Relaxed point defects in HfSi2N4 (R-3m)

Each is one defect in a periodic cell, named by the atoms that it adds and removes. Nearby atoms may have rearranged, and its site needn't be the most stable one. Unless it was free, the lattice is the bulk crystal's, which may come from another functional.

One N vacancy (Hf12N47Si24), relaxed in r2SCAN:
83
Lattice="9.1405 5.2772 0 -9.1405 -15.8317 0 3.0468 -3.5182 -9.7247" pbc="T T T"
Hf -3.046 -14.1 -9.696
Hf -0.001 -14.071 -9.706
Hf 3.045 -14.068 -9.723
Hf -1.497 -11.418 -9.676
Hf 3.049 -8.794 -9.696
Hf 4.547 -6.142 -9.696
Hf 6.094 -3.519 -9.709
N -3.049 -15.796 -8.518
N -1.527 -13.195 -8.517
N 1.532 -13.195 -8.519
N -0.024 -10.568 -8.516
N 3.036 -10.564 -8.517
N 1.51 -7.919 -8.517
N 4.576 -7.913 -8.518
N 3.076 -5.297 -8.519
N 6.09 -5.278 -8.518
N 4.572 -2.626 -8.519
N 7.618 -2.629 -8.518
N 9.152 -0.006 -8.517
Si -3.047 -15.826 -6.775
Si -1.525 -13.193 -6.781
Si 1.525 -13.194 -6.79
Si -0.003 -10.557 -6.773
Si 3.046 -10.556 -6.787
Si 1.522 -7.916 -6.788
Si 4.573 -7.914 -6.782
Si 3.051 -5.279 -6.776
Si 6.092 -5.279 -6.781
Si 4.57 -2.638 -6.789
Si 7.617 -2.638 -6.788
Si 9.143 0 -6.787
N -3.047 -14.07 -6.319
N -1.526 -11.435 -6.322
N 1.521 -11.435 -6.327
N -0.001 -8.798 -6.327
N 3.048 -8.795 -6.333
N 1.528 -6.156 -6.328
N 4.572 -6.158 -6.319
N 3.048 -3.521 -6.337
N 6.093 -3.519 -6.33
N 4.572 -0.878 -6.329
N 7.615 -0.877 -6.331
N 9.14 1.76 -6.331
N -6.094 -15.829 -3.381
N -4.57 -13.186 -3.382
N -1.519 -13.195 -3.38
N -3.046 -10.553 -3.38
N 0.005 -10.556 -3.383
N -1.529 -7.917 -3.379
N 1.523 -7.909 -3.381
N -0.001 -5.276 -3.383
N 6.088 -0.002 -3.38
N 3.047 -5.264 -3.345
N 1.534 -2.643 -3.345
N 4.559 -2.644 -3.348
Si -6.093 -14.07 -2.926
Si -4.568 -11.43 -2.92
Si -1.522 -11.433 -2.926
Si -3.05 -8.797 -2.919
Si 0 -8.795 -2.937
Si -1.524 -6.155 -2.926
Si 1.52 -6.152 -2.919
Si 0.002 -3.521 -2.919
Si 1.527 -0.878 -2.92
Si 4.566 -0.879 -2.919
Si 6.093 1.761 -2.937
Si 3.047 -3.517 -2.803
N -6.092 -14.075 -1.197
N -4.581 -11.41 -1.19
N -1.525 -11.429 -1.197
N -3.079 -8.795 -1.189
N 0.001 -8.797 -1.204
N -1.517 -6.151 -1.197
N 1.532 -6.13 -1.19
N 0.027 -3.523 -1.19
N 1.537 -0.899 -1.19
N 4.555 -0.906 -1.189
N 6.091 1.761 -1.204
Hf -1.517 -7.916 -0.013
Hf 1.521 -7.919 -0.007
Hf 6.096 0.006 -0.009
Hf 4.574 2.635 0.001
Hf 7.612 2.639 -0.01
